Relaxed structures: Pnma IrGe(101) on Fm-3m LiI(111)

2 cells of IrGe(101) on 4 of LiI(111), with [010] along [11-2]; the film is strained by +3.0% and +0.9% in the plane and −1.5% along its normal. The learned potential PET-MAD placed the film on the substrate, for up to three pairs of terminations. DFT then relaxed up to 6 Å on each side of the interface, with the rest of the substrate held and the rest of the film rigid, and the same atoms of each slab alone.

The interface (24 Ge, 24 I, 24 Ir and 24 Li atoms), relaxed in r2SCAN+rVV10:
96
Lattice="-6.3323 -3.6559 0 4.2215 -7.3119 0 0 0 46.08" pbc="T T F"
Li 4.164 -7.344 6.855
Li 2.053 -3.688 6.855
I 2.029 -8.574 7.634
I -2.028 -8.485 7.564
I -0.081 -4.918 7.634
I -4.139 -4.829 7.564
Li 2.003 -6.149 9.22
Li -0.108 -2.493 9.22
Li 0.074 -9.701 9.415
Li -2.037 -6.045 9.415
I 2.11 -3.658 11.007
I -0.001 -0.002 11.007
I -0.003 -7.314 11.073
I -2.114 -3.658 11.073
Li -2.111 -8.53 12.736
Li -4.221 -4.875 12.736
Li 0 -4.875 12.736
Li -2.111 -1.219 12.736
I -2.111 -6.093 14.46
I 2.111 -6.093 14.46
I -4.222 -2.437 14.46
I 0 -2.437 14.46
Li 0 -7.312 16.183
Li -2.111 -3.656 16.183
Li 2.111 -3.656 16.183
Li 0 0 16.183
I -2.111 -8.53 17.906
I -4.221 -4.875 17.906
I 0 -4.875 17.906
I -2.111 -1.219 17.906
Li -2.111 -6.093 19.63
Li 2.111 -6.093 19.63
Li -4.222 -2.437 19.63
Li 0 -2.437 19.63
I -2.157 -3.681 21.263
I 0.074 -7.273 21.365
I 4.177 -7.301 21.392
I 2.123 -3.701 21.373
Li -1.939 -8.428 22.949
Li -0.178 -4.743 23.032
Li -2.094 -1.505 23.094
Li -4.311 -4.896 23.177
I -0.077 -9.73 24.725
I -2.087 -6.104 24.697
I 0.02 -2.511 24.699
Li -2.143 -3.537 26.089
I 2.199 -6.523 26.305
Li -0.466 -7.478 26.572
Ge -2.765 -5.745 28.136
Ge 0.227 -3.576 28.111
Ge -0.358 -9.832 28.587
Ir 1.45 -5.612 28.702
Ir -5.077 -4.96 28.746
Ir -2.254 -3.353 28.74
Ge -1.24 -1.066 28.797
Ir -1.601 -7.762 28.99
Ir -2.266 -10.341 30.386
Ir 1.009 -8.511 30.426
Ge -0.202 -6.333 30.384
Ge -3.554 -8.158 30.466
Ir 0.33 -3.901 30.55
Ir -2.674 -5.759 30.603
Ge -5.174 -5.153 31.16
Ge -2.066 -3.332 31.221
Ge -0.514 -9.639 32.069
Ge 2.664 -7.793 32.127
Ir -2.953 -9.05 32.795
Ir 0.212 -7.201 32.778
Ge -2.239 -6.635 32.841
Ge 0.929 -4.795 32.809
Ir -3.543 -4.428 32.864
Ir -0.334 -2.574 32.858
Ir -4.089 -7.085 34.516
Ir -0.923 -5.257 34.516
Ir -0.406 -9.811 34.575
Ir 2.76 -7.983 34.575
Ge -5.36 -4.884 34.599
Ge -2.194 -3.056 34.599
Ge -2.871 -9.201 35.298
Ge 0.295 -7.373 35.298
Ge -2.361 -6.422 36.181
Ge 0.805 -4.593 36.181
Ir -4.813 -5.828 36.853
Ir -1.647 -4 36.853
Ge -4.107 -3.4 36.917
Ge -0.941 -1.572 36.917
Ir -1.152 -8.522 36.982
Ir 2.014 -6.694 36.982
Ir -6.003 -3.777 38.431
Ir -2.837 -1.949 38.431
Ir -2.347 -6.458 38.603
Ir 0.82 -4.63 38.603
Ge -3.034 -8.925 38.711
Ge 0.132 -7.097 38.711
Ge -4.817 -5.849 39.28
Ge -1.651 -4.021 39.28

The strained slab of Pnma IrGe(101) alone (24 Ge and 24 Ir atoms), relaxed in r2SCAN+rVV10:
48
Lattice="-6.3323 -3.6559 0 4.2215 -7.3119 0 0 0 25.6" pbc="T T F"
Ge -2.93 -5.853 7.215
Ge -0.225 -4.727 7.306
Ge -0.341 -9.782 7.721
Ge -1.267 -1.009 7.824
Ir -5.063 -4.803 7.885
Ir -2.22 -3.387 7.898
Ir -1.513 -7.675 8.094
Ir 1.522 -6.142 8.186
Ir -2.257 -10.297 9.495
Ir 0.949 -8.525 9.549
Ge -3.477 -8.155 9.535
Ir 0.463 -3.838 9.53
Ir -2.754 -5.724 9.699
Ge -0.337 -6.317 9.752
Ge -5.219 -5.102 10.287
Ge -2.076 -3.297 10.314
Ge -0.517 -9.646 11.22
Ge 2.683 -7.812 11.216
Ir -2.971 -9.033 11.914
Ge -2.236 -6.638 11.941
Ge 0.93 -4.782 11.887
Ir -0.335 -2.611 11.926
Ir 0.246 -7.22 11.956
Ir -3.526 -4.434 11.995
Ir -4.085 -7.084 13.632
Ir -0.918 -5.256 13.632
Ir -0.402 -9.811 13.692
Ir 2.764 -7.983 13.692
Ge -5.356 -4.884 13.716
Ge -2.189 -3.056 13.716
Ge -2.867 -9.201 14.415
Ge 0.3 -7.373 14.415
Ge -2.357 -6.421 15.298
Ge 0.81 -4.593 15.298
Ir -4.809 -5.828 15.97
Ir -1.643 -4 15.97
Ge -4.102 -3.4 16.034
Ge -0.936 -1.572 16.034
Ir -1.148 -8.522 16.099
Ir 2.018 -6.694 16.099
Ir -5.999 -3.777 17.548
Ir -2.833 -1.949 17.548
Ir -2.342 -6.458 17.72
Ir 0.824 -4.63 17.72
Ge -3.03 -8.925 17.828
Ge 0.136 -7.097 17.828
Ge -4.813 -5.849 18.397
Ge -1.647 -4.021 18.397

The interface (24 Ge, 24 I, 24 Ir and 24 Li atoms), relaxed in r2SCAN+rVV10:
96
Lattice="-6.3323 -3.6559 0 4.2215 -7.3119 0 0 0 48" pbc="T T F"
I 1.617 -8.802 7.283
I -0.494 -5.146 7.283
Li 1.453 -6.455 8.617
Li -0.657 -2.799 8.617
Li 0.147 -9.657 9.37
Li -1.964 -6.001 9.37
I -4.207 -7.308 10.533
I -6.317 -3.652 10.533
I 0.004 -7.305 10.897
I -2.107 -3.649 10.897
Li -2.202 -8.579 12.33
Li -4.313 -4.923 12.33
Li 2.201 -8.47 12.462
Li 0.09 -4.814 12.462
I -2.111 -6.093 14.137
I 2.111 -6.093 14.137
I -4.222 -2.437 14.137
I 0 -2.437 14.137
Li 0 -7.312 15.86
Li -2.111 -3.656 15.86
Li 2.111 -3.656 15.86
Li 0 0 15.86
I -2.111 -8.53 17.584
I -4.221 -4.875 17.584
I 0 -4.875 17.584
I -2.111 -1.219 17.584
Li -2.111 -6.093 19.307
Li 2.111 -6.093 19.307
Li -4.222 -2.437 19.307
Li 0 -2.437 19.307
I 0 -7.312 21.031
I -2.111 -3.656 21.031
I 2.111 -3.656 21.031
I 0 0 21.031
Li -0.107 -4.724 22.741
Li -1.958 -1.349 22.7
Li -2.073 -8.43 22.801
Li -4.26 -4.969 22.817
I -2.026 -6.022 24.324
I -4.14 -2.419 24.254
I -0.098 -2.401 24.571
I 2.361 -5.917 25.141
Li 0.057 -7.213 25.43
Li -5.886 -3.704 25.968
I -3.955 -5.194 27.513
Li -1.992 -3.053 27.487
I -0.605 -8.463 27.718
Li -3.459 -8.502 27.776
Ge 0.94 -3.726 29.508
Ge -1.718 -5.256 29.596
Ge 3.336 -7.768 29.882
Ir -4.928 -4.926 30.084
Ir -1.335 -2.888 30.087
Ir -1.023 -7.482 30.178
Ir 2.179 -5.705 30.26
Ge -3.823 -2.661 30.295
Ir -1.609 -10.175 31.835
Ir 1.613 -8.335 31.836
Ge -2.831 -8.025 31.825
Ge 0.325 -6.203 31.869
Ir -2.188 -5.63 31.938
Ir 1.014 -3.769 31.967
Ge -4.623 -5.008 32.54
Ge -1.411 -3.16 32.585
Ge 0.125 -9.491 33.476
Ge 3.314 -7.689 33.498
Ir -2.343 -8.902 34.215
Ir 0.821 -7.092 34.219
Ge -1.612 -6.501 34.207
Ge 1.55 -4.682 34.188
Ir -2.901 -4.298 34.229
Ir 0.298 -2.465 34.291
Ir -3.465 -6.949 35.913
Ir -0.299 -5.121 35.913
Ge -4.736 -4.749 35.997
Ge -1.569 -2.921 35.997
Ir -4.003 -2.364 35.973
Ir -0.837 -0.536 35.973
Ge -2.247 -9.066 36.696
Ge 0.919 -7.238 36.696
Ge -1.737 -6.286 37.579
Ge 1.43 -4.458 37.579
Ir -4.189 -5.692 38.251
Ir -1.023 -3.864 38.251
Ge -3.482 -3.265 38.315
Ge -0.316 -1.437 38.315
Ir -0.528 -8.387 38.38
Ir 2.638 -6.559 38.38
Ir -5.379 -3.641 39.829
Ir -2.213 -1.813 39.829
Ir -1.722 -6.322 40.001
Ir 1.444 -4.495 40.001
Ge -2.41 -8.789 40.109
Ge 0.756 -6.961 40.109
Ge -4.193 -5.714 40.677
Ge -1.027 -3.886 40.677
